Relaxed structures from a DFT study of the Ga vacancy at the threading mixed (a+c) dislocation in GaN (P63mc)

They can include metastable forms and reference structures, such as a clean host or a free molecule. Learned potentials proposed many of the starting structures, and made any amorphous part.

The defect in the dipole's cell (Ga335N336, charge -1), relaxed in r2SCAN:
671
Lattice="19.2073 -19.3712 2.4399 18.9034 19.3712 -3.2153 0 0 10.3674" pbc="T T T"
N 16.953 11.996 -1.865
N 23.343 11.989 -1.776
N 15.471 14.852 -1.819
N 21.724 9.211 -1.749
N 20.173 11.982 -1.748
N 18.724 14.769 -1.663
Ga 13.678 10.17 -1.553
N 21.92 14.76 -1.634
Ga 28.137 7.376 -1.455
N 17.447 17.576 -1.464
Ga 15.302 7.292 -1.376
N 20.623 17.536 -1.444
Ga 16.897 10.121 -1.27
Ga 26.481 10.135 -1.341
Ga 15.335 12.958 -1.323
Ga 23.317 10.152 -1.154
Ga 24.948 12.903 -1.171
Ga 18.563 7.351 -1.122
Ga 21.785 7.384 -1.052
Ga 24.958 7.416 -1.146
Ga 20.125 10.132 -1.133
Ga 18.573 12.901 -1.128
Ga 21.779 12.904 -1.081
Ga 26.73 4.722 -1.042
Ga 17.146 15.706 -1.014
Ga 20.372 4.613 -0.882
Ga 23.575 4.642 -0.891
Ga 20.354 15.673 -0.944
Ga 35.302 1.003 -0.682
Ga 28.633 2.091 -0.709
Ga 19.071 18.456 -0.737
Ga 32.158 1.305 -0.627
Ga 19.16 1.823 -0.598
Ga 22.328 1.866 -0.595
Ga 25.497 1.913 -0.632
N 32.385 4.852 -0.619
Ga 30.322 -0.539 -0.486
Ga 21.071 -0.926 -0.274
Ga 24.235 -0.886 -0.293
Ga 27.38 -0.802 -0.311
N 7.063 4.639 -0.291
Ga 33.953 3.836 -0.246
Ga 12.852 0.541 -0.118
N 10.34 4.575 -0.118
N 8.851 7.393 -0.069
Ga 26.224 -3.627 0.036
Ga 9.877 0.842 0.029
Ga 3.552 0.921 0.032
Ga 6.722 0.913 0.031
N 31.308 -4.385 0.113
N 10.518 10.203 0.096
Ga 5.421 3.696 0.246
N 12.114 7.325 0.217
Ga 16.794 -3.799 0.318
Ga 29.503 -3.527 0.262
Ga 8.64 3.665 0.323
Ga 28.024 -6.372 0.362
N 13.699 4.415 0.397
Ga 7.196 6.468 0.442
N 13.722 10.179 0.42
N 28.032 7.404 0.489
Ga 11.917 3.579 0.553
Ga 10.421 6.414 0.634
N 15.334 7.281 0.598
N 26.429 10.159 0.604
N 15.372 12.969 0.645
Ga 31.272 -6.28 0.721
N 12.199 -4.775 0.723
N 16.921 10.121 0.696
Ga 15.396 -6.59 0.82
N 18.579 7.329 0.842
N 24.923 7.409 0.802
N 20.125 10.131 0.825
N 23.293 10.16 0.797
N 18.575 12.914 0.833
N 24.904 12.935 0.778
N 10.642 -7.446 0.891
N 17.15 4.505 0.95
N 29.853 4.588 0.862
N 26.62 4.693 0.894
N 21.781 7.37 0.902
Ga 12.079 9.207 0.863
N 21.755 12.924 0.874
N 17.128 15.725 0.947
N 33.474 -1.626 0.989
Ga 13.671 6.289 1.016
Ga 29.659 6.53 0.977
N 20.323 15.701 1.013
N 20.389 4.58 1.078
N 23.557 4.616 1.063
Ga 28.043 9.23 1.086
Ga 13.688 12.062 1.066
Ga 13.843 -4.072 1.181
Ga 33.119 -3.503 1.233
N 28.648 1.982 1.221
Ga 15.277 9.176 1.192
N 19.036 18.492 1.218
N 7.56 -7.408 1.256
Ga 12.274 -6.589 1.332
N 9.224 -4.67 1.273
N 35.343 1.039 1.275
N 32.204 1.362 1.32
N 25.527 1.87 1.328
Ga 16.93 11.985 1.35
N 30.31 -0.683 1.388
N 16.025 1.63 1.371
N 19.185 1.779 1.362
N 22.354 1.831 1.363
Ga 16.961 6.403 1.42
Ga 26.534 6.526 1.397
Ga 18.516 9.201 1.417
Ga 24.894 9.243 1.379
Ga 15.434 14.806 1.386
Ga 10.704 -9.251 1.516
N 6.16 -4.617 1.502
Ga 28.166 3.792 1.517
Ga 21.728 9.223 1.479
Ga 20.159 11.977 1.477
Ga 23.345 11.988 1.457
N 11.204 -1.985 1.567
N 27.383 -0.875 1.64
Ga 15.647 3.499 1.622
Ga 20.207 6.451 1.576
Ga 23.396 6.475 1.564
Ga 18.695 14.747 1.557
Ga 21.899 14.745 1.594
N 8.056 -1.852 1.684
N 14.772 -1.358 1.715
N 17.914 -1.058 1.736
N 21.092 -0.967 1.683
N 24.254 -0.929 1.661
Ga 35.125 -0.843 1.71
N 34.023 3.898 1.687
Ga 9.168 -6.511 1.79
N 4.891 -1.836 1.754
N 12.836 0.568 1.812
Ga 18.838 3.652 1.771
Ga 22.027 3.696 1.807
Ga 25.169 3.729 1.756
Ga 17.415 17.538 1.759
Ga 20.592 17.513 1.782
Ga 10.829 -3.824 1.851
Ga 32.062 -0.529 1.876
N 19.876 -3.752 2.026
N 23.036 -3.715 1.956
N 26.246 -3.684 2
N 3.582 0.942 1.988
N 6.749 0.939 1.986
N 9.893 0.881 1.981
Ga 30.446 1.914 2.022
Ga 33.84 2.032 2.043
N 30.681 4.021 2.043
N 19.856 -14.724 2.149
N 23.044 -14.728 2.101
Ga 7.765 -3.712 2.138
Ga 17.686 0.826 2.124
Ga 20.827 0.908 2.106
Ga 23.998 0.947 2.084
Ga 27.205 1.002 2.051
N 21.608 -11.984 2.242
N 24.812 -11.973 2.238
N 23.258 -9.229 2.249
N 21.618 -6.49 2.185
N 24.812 -6.464 2.174
N 29.523 -3.61 2.225
N 5.449 3.72 2.205
N 16.692 -14.665 2.301
N 20.079 -9.25 2.336
N 26.478 -9.204 2.315
N 28.05 -6.413 2.328
N 16.772 -3.879 2.255
Ga 4.629 -3.696 2.254
Ga 14.657 0.577 2.263
N 8.671 3.699 2.286
N 18.443 -11.972 2.379
N 18.467 -6.538 2.361
Ga 22.729 -1.842 2.404
Ga 25.894 -1.8 2.402
Ga 29.075 -1.687 2.365
Ga 12.886 -1.409 2.413
Ga 9.704 -1.004 2.386
Ga 6.515 -0.932 2.446
N 7.221 6.487 2.403
Ga 19.583 -18.442 2.49
Ga 16.399 -2.033 2.54
Ga 19.566 -1.886 2.453
Ga 3.338 -0.924 2.476
N 11.95 3.595 2.511
Ga 32.436 4.693 2.515
N 16.919 -9.254 2.585
N 10.457 6.431 2.601
Ga 21.436 -15.682 2.691
N 15.285 -11.926 2.669
N 31.336 -6.298 2.698
Ga 21.495 -4.626 2.694
Ga 24.673 -4.588 2.677
Ga 11.561 1.699 2.714
Ga 2.027 1.849 2.704
Ga 5.199 1.85 2.696
Ga 8.377 1.817 2.719
Ga 18.256 -15.665 2.775
Ga 23.201 -12.91 2.83
Ga 23.232 -7.375 2.839
N 15.333 -6.553 2.759
Ga 27.928 -4.512 2.812
N 12.114 9.198 2.836
Ga 20.027 -12.923 2.898
Ga 21.681 -10.159 2.916
Ga 24.863 -10.13 2.901
Ga 20.081 -7.416 2.937
Ga 26.437 -7.333 2.901
Ga 18.389 -4.686 2.856
Ga 7.082 4.613 2.929
N 29.518 6.599 2.901
Ga 28.078 -10.114 3.031
N 13.769 -9.229 2.988
N 13.723 -3.773 2.997
N 13.736 6.301 2.994
N 27.964 9.246 3.034
N 13.715 12.066 3.041
Ga 16.88 -12.892 3.088
Ga 18.529 -10.171 3.08
Ga 29.676 -7.274 3.136
Ga 10.35 4.532 3.095
Ga 8.841 7.38 3.146
N 12.148 -11.871 3.183
Ga 16.958 -7.445 3.216
N 33.099 -3.527 3.185
N 15.309 9.171 3.165
N 12.206 -6.521 3.271
Ga 15.315 -4.718 3.324
Ga 31.321 -4.411 3.326
N 26.463 6.485 3.347
N 24.857 9.23 3.327
Ga 10.485 10.197 3.307
N 16.955 11.992 3.318
Ga 15.388 -10.156 3.402
N 28.066 3.739 3.443
N 16.986 6.38 3.387
Ga 12.076 7.301 3.427
N 18.53 9.194 3.379
N 21.717 9.213 3.434
N 20.171 11.983 3.435
N 23.339 11.993 3.408
N 15.478 14.837 3.359
Ga 13.753 -12.848 3.47
N 10.626 -9.2 3.455
N 20.192 6.426 3.534
N 23.351 6.446 3.516
N 18.725 14.767 3.52
N 21.92 14.761 3.55
N 15.552 3.522 3.55
Ga 13.758 4.425 3.643
Ga 29.609 4.824 3.575
Ga 13.676 10.169 3.63
Ga 13.833 -7.444 3.657
N 9.101 -6.461 3.733
N 35.097 -0.813 3.663
N 18.785 3.622 3.729
N 25.089 3.685 3.706
N 20.623 17.534 3.739
N 17.446 17.569 3.718
N 10.732 -3.735 3.787
N 32.066 -0.54 3.809
N 21.967 3.655 3.762
Ga 15.299 7.292 3.808
Ga 28.044 7.475 3.768
Ga 26.456 10.165 3.844
Ga 12.257 -10.11 3.862
Ga 16.896 10.119 3.914
Ga 15.337 12.949 3.861
Ga 12.347 -4.726 3.969
N 23.93 0.896 4.04
N 27.126 0.978 4.008
N 30.356 1.545 3.963
N 33.857 2.089 3.985
Ga 24.925 7.424 4.037
Ga 23.307 10.158 4.031
Ga 24.94 12.914 4.013
Ga 10.704 -7.417 4.136
N 7.698 -3.66 4.084
N 17.634 0.791 4.074
N 20.77 0.861 4.059
Ga 18.558 7.351 4.062
Ga 21.771 7.387 4.132
Ga 20.12 10.133 4.051
Ga 18.573 12.9 4.056
Ga 21.775 12.906 4.103
N 4.58 -3.659 4.206
Ga 33.441 -1.719 4.19
N 14.623 0.554 4.196
Ga 17.099 4.558 4.163
Ga 26.631 4.717 4.188
Ga 17.147 15.701 4.17
Ga 20.354 15.672 4.24
N 28.993 -1.73 4.315
N 12.83 -1.326 4.349
N 9.646 -0.952 4.346
Ga 20.355 4.613 4.303
Ga 23.528 4.647 4.301
N 19.615 -18.416 4.447
N 19.515 -1.938 4.407
N 22.677 -1.891 4.359
N 25.844 -1.848 4.357
N 3.293 -0.886 4.431
N 6.46 -0.886 4.402
Ga 19.071 18.453 4.447
Ga 7.586 -7.403 4.492
Ga 9.253 -4.691 4.516
N 16.396 -2.109 4.491
Ga 35.335 0.979 4.508
Ga 25.487 1.909 4.542
Ga 28.601 2.138 4.489
N 32.443 4.717 4.547
N 21.46 -15.658 4.646
N 21.447 -4.664 4.646
N 24.646 -4.619 4.638
Ga 32.248 1.26 4.555
Ga 15.996 1.712 4.593
Ga 19.157 1.822 4.585
Ga 22.324 1.863 4.587
N 18.282 -15.631 4.726
Ga 6.153 -4.63 4.736
Ga 30.317 -0.445 4.677
N 11.499 1.781 4.673
N 1.991 1.886 4.658
N 5.162 1.889 4.652
N 8.34 1.864 4.676
N 20.03 -12.901 4.848
N 23.215 -12.892 4.785
N 23.216 -7.388 4.794
N 18.315 -4.739 4.802
N 27.922 -4.54 4.782
Ga 11.15 -2.07 4.8
N 21.672 -10.153 4.867
N 24.873 -10.123 4.859
N 20.041 -7.43 4.885
N 26.445 -7.342 4.866
Ga 8.023 -1.884 4.91
Ga 21.071 -0.928 4.91
Ga 24.234 -0.891 4.891
Ga 27.375 -0.805 4.873
Ga 34.102 3.809 4.882
N 7.066 4.64 4.892
N 16.873 -12.852 5.032
N 18.503 -10.162 5.025
N 28.103 -10.114 4.997
Ga 4.861 -1.857 4.982
Ga 14.741 -1.279 4.952
Ga 17.894 -0.997 4.959
N 29.71 -7.29 5.111
Ga 12.851 0.541 5.065
N 10.341 4.576 5.066
N 8.853 7.396 5.114
Ga 18.072 -17.497 5.192
N 16.896 -7.47 5.159
Ga 23.015 -3.68 5.183
Ga 26.219 -3.629 5.224
Ga 9.878 0.842 5.213
Ga 3.557 0.919 5.216
Ga 6.724 0.912 5.215
Ga 23.077 -14.753 5.328
N 15.34 -10.157 5.344
N 15.203 -4.805 5.261
N 31.308 -4.395 5.285
Ga 19.865 -3.713 5.258
N 10.519 10.208 5.28
Ga 19.903 -14.757 5.377
N 13.7 -12.809 5.43
Ga 21.619 -6.465 5.416
Ga 24.799 -6.432 5.4
Ga 29.503 -3.538 5.429
Ga 5.426 3.696 5.43
N 12.114 7.327 5.401
Ga 16.765 -14.699 5.519
Ga 21.636 -11.996 5.473
Ga 24.823 -11.98 5.463
Ga 23.265 -9.219 5.478
Ga 26.468 -9.191 5.537
Ga 28.023 -6.372 5.548
Ga 16.795 -3.798 5.501
Ga 8.641 3.665 5.507
N 29.563 4.814 5.5
Ga 18.489 -11.995 5.614
Ga 20.105 -9.245 5.571
N 13.762 -7.467 5.597
Ga 18.491 -6.515 5.602
N 13.697 4.417 5.579
Ga 7.199 6.469 5.626
N 13.722 10.18 5.604
Ga 11.917 3.579 5.737
N 28.019 7.461 5.708
N 12.191 -10.108 5.802
Ga 16.967 -9.276 5.825
Ga 31.185 3.994 5.787
Ga 10.421 6.415 5.818
N 15.333 7.282 5.782
N 26.422 10.176 5.791
N 15.375 12.968 5.83
Ga 15.352 -11.989 5.903
Ga 31.272 -6.282 5.902
N 12.2 -4.767 5.907
N 16.921 10.121 5.881
Ga 15.396 -6.585 6.003
N 18.578 7.329 6.026
N 24.918 7.412 5.982
Ga 12.079 9.209 6.047
N 20.124 10.132 6.009
N 23.291 10.162 5.982
N 18.575 12.916 6.017
N 24.901 12.941 5.963
N 10.637 -7.427 6.075
N 17.15 4.505 6.134
N 26.675 4.681 6.135
N 21.781 7.371 6.087
N 21.755 12.925 6.058
N 17.129 15.729 6.132
Ga 13.84 -9.262 6.231
N 33.477 -1.668 6.151
Ga 13.67 6.29 6.199
Ga 29.651 6.579 6.162
N 20.323 15.703 6.197
N 20.39 4.581 6.264
N 23.563 4.62 6.253
Ga 28.037 9.269 6.293
Ga 13.69 12.063 6.251
Ga 12.257 -11.897 6.434
N 7.55 -7.388 6.437
Ga 13.844 -4.065 6.365
Ga 33.125 -3.537 6.412
N 28.656 2.071 6.436
Ga 15.277 9.176 6.376
N 19.037 18.496 6.401
Ga 12.273 -6.581 6.515
N 9.223 -4.662 6.456
N 35.357 1.026 6.464
N 32.275 1.288 6.47
N 19.184 1.779 6.545
N 22.352 1.832 6.545
N 25.514 1.875 6.497
Ga 16.931 11.984 6.535
N 30.288 -0.501 6.599
N 16.025 1.63 6.555
Ga 16.961 6.403 6.604
Ga 26.532 6.534 6.58
Ga 18.516 9.2 6.601
Ga 24.893 9.246 6.564
Ga 23.344 11.99 6.641
Ga 15.439 14.807 6.575
Ga 10.687 -9.23 6.696
N 6.158 -4.609 6.685
Ga 21.728 9.224 6.664
Ga 20.158 11.978 6.661
Ga 18.696 14.749 6.741
N 11.203 -1.982 6.751
N 24.254 -0.923 6.845
N 27.38 -0.84 6.818
Ga 15.652 3.498 6.809
Ga 28.34 3.918 6.816
N 34.14 3.872 6.82
Ga 20.208 6.451 6.761
Ga 23.397 6.478 6.753
Ga 21.899 14.747 6.778
N 4.891 -1.833 6.938
N 8.055 -1.848 6.867
N 14.772 -1.359 6.898
N 17.914 -1.059 6.92
N 21.092 -0.966 6.867
Ga 35.126 -0.851 6.893
Ga 25.192 3.734 6.932
Ga 17.416 17.546 6.944
Ga 9.162 -6.5 6.975
Ga 10.828 -3.82 7.035
Ga 32.106 -0.589 7.05
N 12.837 0.569 6.995
Ga 18.841 3.652 6.956
Ga 22.034 3.697 6.993
Ga 20.591 17.516 6.966
N 18.044 -17.456 7.145
N 23.038 -3.712 7.14
N 19.877 -3.752 7.21
N 26.25 -3.668 7.186
N 3.585 0.942 7.172
N 6.75 0.94 7.17
N 9.893 0.883 7.165
Ga 27.188 1.048 7.215
Ga 30.413 1.539 7.237
Ga 33.841 2.031 7.242
N 19.877 -14.722 7.328
N 23.052 -14.726 7.283
Ga 7.763 -3.707 7.322
Ga 17.687 0.826 7.308
Ga 20.826 0.91 7.289
Ga 23.996 0.952 7.269
N 21.615 -11.982 7.424
N 24.816 -11.969 7.422
N 23.261 -9.225 7.433
N 21.62 -6.488 7.368
N 24.816 -6.457 7.358
N 16.772 -3.88 7.438
Ga 4.626 -3.692 7.438
N 29.53 -3.556 7.376
Ga 14.658 0.577 7.446
N 5.454 3.72 7.389
N 16.755 -14.649 7.459
N 20.082 -9.248 7.519
N 26.482 -9.196 7.5
N 18.467 -6.541 7.545
N 28.057 -6.392 7.513
Ga 29.063 -1.645 7.534
N 8.674 3.699 7.47
N 18.455 -11.969 7.56
Ga 19.566 -1.887 7.636
Ga 22.73 -1.84 7.588
Ga 25.899 -1.783 7.588
Ga 12.885 -1.405 7.596
Ga 9.703 -1.002 7.57
Ga 6.514 -0.93 7.63
N 31.154 3.618 7.598
N 7.223 6.488 7.587
Ga 19.596 -18.449 7.675
Ga 16.399 -2.034 7.724
Ga 3.337 -0.924 7.66
N 11.951 3.595 7.695
N 15.303 -11.95 7.846
N 16.92 -9.262 7.768
N 10.459 6.431 7.785
Ga 21.45 -15.683 7.874
N 15.336 -6.555 7.942
N 31.338 -6.29 7.882
Ga 21.497 -4.625 7.877
Ga 24.679 -4.58 7.861
Ga 11.561 1.7 7.898
Ga 2.03 1.848 7.888
Ga 8.378 1.818 7.902
Ga 5.201 1.851 7.88
Ga 32.716 4.7 7.878
Ga 18.297 -15.669 7.954
Ga 23.206 -12.909 8.013
Ga 23.236 -7.372 8.023
Ga 18.389 -4.688 8.04
Ga 27.944 -4.482 7.993
N 12.116 9.199 8.02
Ga 20.039 -12.922 8.08
Ga 21.685 -10.156 8.099
Ga 24.867 -10.125 8.084
Ga 20.083 -7.414 8.121
Ga 26.444 -7.323 8.084
Ga 7.085 4.614 8.114
N 29.632 6.389 8.118
Ga 28.079 -10.111 8.215
N 13.779 -9.232 8.171
N 13.726 -3.774 8.183
N 13.739 6.301 8.178
N 27.998 9.195 8.232
N 13.716 12.069 8.225
Ga 16.909 -12.891 8.28
Ga 18.536 -10.169 8.263
Ga 29.678 -7.267 8.321
Ga 10.351 4.533 8.279
Ga 8.843 7.38 8.33
N 15.31 9.172 8.349
N 12.181 -11.88 8.369
Ga 16.959 -7.449 8.399
N 33.111 -3.533 8.367
N 12.212 -6.522 8.455
Ga 15.317 -4.72 8.507
Ga 31.348 -4.408 8.528
N 26.492 6.483 8.515
N 24.868 9.222 8.51
Ga 10.486 10.198 8.491
Ga 13.79 -12.85 8.634
Ga 15.393 -10.165 8.583
N 10.636 -9.201 8.637
N 16.991 6.38 8.571
Ga 12.078 7.301 8.61
N 18.532 9.194 8.563
N 15.558 3.523 8.736
N 20.201 6.426 8.718
N 23.373 6.445 8.704
Ga 13.838 -7.446 8.841
N 35.102 -0.804 8.845
N 28.368 3.862 8.795
Ga 13.762 4.425 8.827
N 9.104 -6.461 8.918
N 18.796 3.624 8.914
N 21.995 3.66 8.948
N 25.163 3.688 8.878
Ga 12.269 -10.11 9.045
N 10.734 -3.735 8.971
N 32.078 -0.562 8.98
Ga 30.206 4.573 9.079
Ga 12.349 -4.726 9.152
N 20.773 0.865 9.243
N 23.934 0.906 9.226
N 27.114 0.996 9.172
N 30.285 1.331 9.158
N 33.802 2.103 9.19
Ga 10.71 -7.416 9.318
N 7.699 -3.659 9.268
N 17.636 0.792 9.257
Ga 17.106 4.558 9.347
N 4.579 -3.656 9.39
Ga 33.457 -1.704 9.396
N 14.623 0.554 9.38
N 22.677 -1.888 9.542
N 25.842 -1.84 9.541
N 28.955 -1.767 9.474
N 12.83 -1.325 9.533
N 9.646 -0.952 9.53
N 19.624 -18.421 9.63
N 19.515 -1.936 9.591
N 3.292 -0.884 9.614
N 6.46 -0.885 9.587
Ga 7.582 -7.392 9.68
Ga 9.254 -4.69 9.7
N 16.396 -2.109 9.675
N 21.476 -15.659 9.829
N 21.448 -4.661 9.83
N 24.648 -4.616 9.82
Ga 15.998 1.712 9.777
N 1.984 1.888 9.842
N 5.159 1.889 9.836
N 18.324 -15.639 9.905
Ga 6.152 -4.625 9.921
N 11.499 1.781 9.857
N 8.339 1.864 9.86
N 20.042 -12.901 10.031
N 23.22 -12.892 9.969
N 24.874 -10.123 10.043
N 23.218 -7.386 9.978
N 26.446 -7.342 10.048
N 18.316 -4.738 9.985
N 27.929 -4.541 9.965
Ga 11.151 -2.069 9.983
N 21.676 -10.151 10.051
N 20.043 -7.428 10.068
Ga 8.023 -1.883 10.094
Ga 14.741 -1.279 10.136
Ga 17.894 -0.997 10.142
N 16.899 -12.857 10.222
N 18.51 -10.159 10.208
N 28.104 -10.113 10.181
Ga 4.86 -1.854 10.166
N 16.898 -7.468 10.342
N 29.713 -7.289 10.295
Ga 18.079 -17.502 10.375
N 15.203 -4.81 10.445
Ga 19.866 -3.712 10.442
Ga 23.017 -3.677 10.367
Ga 23.084 -14.753 10.513
N 15.352 -10.154 10.523
Ga 19.924 -14.757 10.565
N 13.759 -12.83 10.563
Ga 24.825 -11.979 10.647
Ga 21.621 -6.463 10.6
Ga 24.801 -6.431 10.583
Ga 16.824 -14.708 10.721
Ga 21.642 -11.994 10.657
Ga 23.267 -9.217 10.662
Ga 26.469 -9.191 10.72
Ga 18.505 -11.991 10.801
Ga 20.109 -9.242 10.755
N 13.763 -7.477 10.781
Ga 18.492 -6.512 10.785
N 12.204 -10.143 10.982
Ga 16.974 -9.272 11.01
Ga 15.376 -11.98 11.092
Ga 13.843 -9.274 11.416
Ga 12.29 -11.948 11.602
N 18.026 -17.452 12.328
